Relaxed structures: Im-3m Mo(110) on Im-3m Fe(110)

8 cells of Mo(110) on 9 of Fe(110), with [1-1-2] along [1-15]; the film is strained by −3.8% and −3.8% in the plane and +2.7% along its normal. The learned potential PET-MAD placed the film on the substrate, for up to three pairs of terminations. DFT then relaxed up to 6 Å on each side of the interface, with the rest of the substrate held and the rest of the film rigid, and the same atoms of each slab alone.

The interface (Fe54Mo48), relaxed in r2SCAN+rVV10:
102
Lattice="-2.4725 -6.9932 0 7.4174 0 0 0 0 38.4" pbc="T T F"
Fe -1.648 -5.828 7.346
Fe 0.824 -5.828 7.346
Fe 3.297 -5.828 7.346
Fe 0 -3.497 7.346
Fe 2.472 -3.497 7.346
Fe 4.945 -3.497 7.346
Fe 1.648 -1.165 7.346
Fe 4.121 -1.165 7.346
Fe 6.593 -1.165 7.346
Fe -0.824 -4.662 9.365
Fe 1.648 -4.662 9.365
Fe 4.121 -4.662 9.365
Fe 0.824 -2.331 9.365
Fe 3.297 -2.331 9.365
Fe 5.769 -2.331 9.365
Fe 0 0 9.365
Fe 2.473 0 9.365
Fe 4.945 0 9.365
Fe -1.648 -5.828 11.384
Fe 0.824 -5.828 11.384
Fe 3.297 -5.828 11.384
Fe 0 -3.497 11.384
Fe 2.472 -3.497 11.384
Fe 4.945 -3.497 11.384
Fe 1.648 -1.165 11.384
Fe 4.121 -1.165 11.384
Fe 6.593 -1.165 11.384
Fe -0.007 -6.99 13.394
Fe 2.47 -6.99 13.392
Fe 4.943 -6.988 13.393
Fe -0.824 -4.662 13.407
Fe 1.647 -4.664 13.396
Fe 4.122 -4.66 13.396
Fe 0.826 -2.337 13.393
Fe 3.299 -2.334 13.392
Fe 5.776 -2.334 13.393
Fe -1.657 -5.819 15.428
Fe 0.807 -5.836 15.413
Fe 3.293 -5.816 15.399
Fe 0.009 -3.505 15.428
Fe 2.476 -3.508 15.399
Fe 4.962 -3.488 15.413
Fe 1.644 -1.173 15.394
Fe 4.121 -1.166 15.37
Fe 6.598 -1.158 15.393
Fe 2.337 -6.978 17.382
Fe 4.827 -6.957 17.436
Fe 1.629 -4.713 17.447
Fe 4.139 -4.613 17.447
Fe 0.944 -2.367 17.437
Fe 3.432 -2.348 17.384
Fe -0.825 -4.661 17.506
Fe 5.919 -2.238 17.453
Fe 2.324 -0.092 17.454
Mo 0.466 -6.362 19.722
Mo 5.384 -5.559 19.716
Mo 2.882 -4.655 19.729
Mo 0.38 -3.754 19.715
Mo 5.298 -2.95 19.722
Mo 2.849 -2.022 19.743
Mo 0.409 -1.16 19.724
Mo 5.388 -0.296 19.743
Mo 4.121 -6.41 22.023
Mo 1.645 -5.522 22.021
Mo -0.826 -4.656 22.019
Mo 4.12 -3.788 22.021
Mo 1.644 -2.901 22.023
Mo 6.588 -2.039 22.035
Mo 4.119 -1.159 22.027
Mo 1.649 -0.279 22.036
Mo 0.41 -6.403 24.314
Mo 5.355 -5.532 24.318
Mo 2.882 -4.656 24.31
Mo 0.409 -3.779 24.318
Mo 5.354 -2.908 24.314
Mo 2.884 -2.035 24.316
Mo 0.41 -1.159 24.321
Mo 5.353 -0.283 24.316
Mo 4.117 -6.405 26.61
Mo 1.645 -5.53 26.61
Mo -0.828 -4.656 26.61
Mo 4.117 -3.782 26.61
Mo 1.645 -2.908 26.61
Mo 6.59 -2.034 26.61
Mo 4.117 -1.16 26.61
Mo 1.645 -0.286 26.61
Mo 0.409 -6.404 28.89
Mo 5.354 -5.53 28.89
Mo 2.882 -4.656 28.89
Mo 0.41 -3.782 28.89
Mo 5.354 -2.908 28.89
Mo 2.882 -2.033 28.89
Mo 0.409 -1.159 28.89
Mo 5.354 -0.285 28.89
Mo 4.115 -6.407 31.118
Mo 1.643 -5.532 31.118
Mo -0.83 -4.658 31.118
Mo 4.115 -3.784 31.118
Mo 1.643 -2.91 31.118
Mo 6.588 -2.036 31.118
Mo 4.115 -1.162 31.118
Mo 1.643 -0.287 31.118

The strained slab of Im-3m Mo(110) alone (Mo48), relaxed in r2SCAN+rVV10:
48
Lattice="-2.4725 -6.9932 0 7.4174 0 0 0 0 25.6" pbc="T T F"
Mo 0.395 -6.417 7.139
Mo 5.34 -5.543 7.139
Mo 2.868 -4.669 7.139
Mo 0.396 -3.795 7.139
Mo 5.341 -2.921 7.139
Mo 2.868 -2.046 7.139
Mo 0.395 -1.172 7.139
Mo 5.34 -0.298 7.139
Mo 4.116 -6.409 9.355
Mo 1.643 -5.535 9.355
Mo -0.829 -4.66 9.355
Mo 4.116 -3.786 9.355
Mo 1.643 -2.912 9.355
Mo 6.588 -2.038 9.355
Mo 4.116 -1.164 9.355
Mo 1.643 -0.29 9.355
Mo 0.408 -6.408 11.646
Mo 5.353 -5.534 11.646
Mo 2.881 -4.66 11.646
Mo 0.408 -3.786 11.646
Mo 5.353 -2.911 11.646
Mo 2.881 -2.037 11.646
Mo 0.408 -1.163 11.646
Mo 5.353 -0.289 11.646
Mo 4.117 -6.408 13.936
Mo 1.644 -5.534 13.936
Mo -0.828 -4.66 13.936
Mo 4.117 -3.785 13.936
Mo 1.644 -2.911 13.936
Mo 6.589 -2.037 13.936
Mo 4.117 -1.163 13.936
Mo 1.644 -0.289 13.936
Mo 0.409 -6.407 16.216
Mo 5.354 -5.533 16.216
Mo 2.881 -4.659 16.216
Mo 0.409 -3.785 16.216
Mo 5.354 -2.911 16.216
Mo 2.881 -2.037 16.216
Mo 0.409 -1.163 16.216
Mo 5.354 -0.288 16.216
Mo 4.115 -6.41 18.445
Mo 1.642 -5.536 18.445
Mo -0.83 -4.662 18.445
Mo 4.115 -3.787 18.445
Mo 1.642 -2.913 18.445
Mo 6.587 -2.039 18.445
Mo 4.115 -1.165 18.445
Mo 1.642 -0.291 18.445
